Relaxed surfaces of SiY4Se3 (R-3m)

Miller indices refer to the conventional cell with roughly a = 4.0 Å, c = 39.6 Å. A slab's termination, or an adsorbate's site, needn't be the most stable one. Unless it was free, the lattice is the bulk crystal's, which may come from another functional.

A (01-18) slab (12 Se, 4 Si and 16 Y atoms), relaxed in PBEsol:
32
Lattice="4.0461 0 0 0 16.2041 0 0 0 23.996" pbc="T T F"
Se 2.023 2.059 7.519
Si 2.023 10.185 7.527
Se 2.023 6.014 7.597
Se 2.023 14.269 7.592
Y 0 8.186 7.817
Y 0 12.091 7.798
Y 0 0.083 7.96
Y 0 4.039 7.963
Y 2.023 10.062 10.432
Y 2.023 2.015 10.483
Y 2.023 14.247 10.519
Y 2.023 6.164 10.602
Si 0 8.115 10.567
Se 0 12.202 10.603
Se 0 0.024 10.677
Se 0 4.055 10.692
Se 2.023 10.167 13.304
Se 2.023 14.199 13.319
Se 2.023 2.021 13.393
Si 2.023 6.108 13.429
Y 0 8.058 13.394
Y 0 12.208 13.513
Y 0 16.179 13.477
Y 0 4.16 13.564
Y 2.023 10.184 16.033
Y 2.023 14.139 16.036
Y 2.023 2.131 16.198
Y 2.023 6.036 16.179
Se 0 8.209 16.399
Se 0 16.158 16.404
Si 0 4.037 16.469
Se 0 12.163 16.477

A (0 1 -1 11) slab (15 Se, 5 Si and 20 Y atoms), relaxed in PBEsol with the first 14 atoms held:
40
Lattice="4.0461 0 0 2.0231 18.4482 0 0 0 27.471" pbc="T T F"
Y 2.023 10.558 11.779
Si 4.046 12.492 12.028
Y 2.023 14.426 12.277
Se 4.046 16.517 12.679
Y 4.046 0.079 13.002
Se 2.023 2.048 13.285
Y 4.046 4.017 13.569
Se 2.023 6.027 13.892
Y 4.046 8.118 14.293
Si 2.023 10.052 14.543
Y 4.046 11.986 14.792
Se 2.023 14.077 15.194
Y 4.046 16.086 15.516
Se 2.023 18.056 15.8
Se 2.023 3.152 7.652
Se 2.024 7.048 8.1
Y 4.047 4.97 8.152
Y 4.046 8.929 8.811
Se 2.023 10.917 8.769
Y 4.046 12.988 9.334
Si 2.023 14.979 9.397
Y 4.046 16.818 9.896
Se 4.046 0.486 10.135
Y 2.024 2.51 10.358
Se 4.046 4.479 10.826
Y 2.023 6.495 11.032
Se 4.046 8.477 11.482
Y 2.023 1.532 16.158
Se 4.046 3.574 16.356
Y 2.023 5.666 16.816
Si 4.047 7.638 17.147
Y 2.023 9.63 17.25
Se 4.046 11.671 17.836
Y 2.023 13.666 17.849
Y 2.022 17.576 18.437
Se 4.046 15.554 18.506
Se 2.022 1.005 19.088
Y 4.045 3.048 19.081
Si 2.022 4.912 19.689
Y 4.045 6.74 19.73

A (01-15) slab (12 Se, 4 Si and 16 Y atoms), relaxed in PBEsol with the first 12 atoms held:
32
Lattice="4.0461 0 0 2.0231 14.4695 0 0 0 27.7737" pbc="T T F"
Y 2.023 8.327 11.733
Se 4.046 6.226 12.083
Y 2.023 4.23 12.479
Se 4.046 2.285 12.897
Y 2.023 0.34 13.316
Se 2.023 12.812 13.712
Y 4.046 10.712 14.062
Si 2.023 8.812 14.5
Y 4.046 6.912 14.939
Se 2.023 4.812 15.289
Y 4.046 2.816 15.685
Se 2.023 0.87 16.103
Y 4.046 13.476 7.888
Si 2.023 11.654 7.961
Y 4.046 9.713 8.616
Se 2.023 7.598 8.779
Y 4.046 5.695 9.438
Se 2.023 3.698 9.506
Y 4.046 1.827 10.174
Se 4.046 14.252 10.547
Y 2.023 12.127 10.871
Si 4.046 10.227 11.294
Y 2.023 13.423 16.531
Se 4.046 11.381 16.861
Y 2.023 9.233 17.359
Si 4.046 7.311 17.815
Y 2.023 5.43 17.989
Se 4.046 3.407 18.601
Y 2.023 1.418 18.729
Y 4.046 11.915 19.537
Se 2.023 14.026 19.463
Se 2.023 10.205 20.093
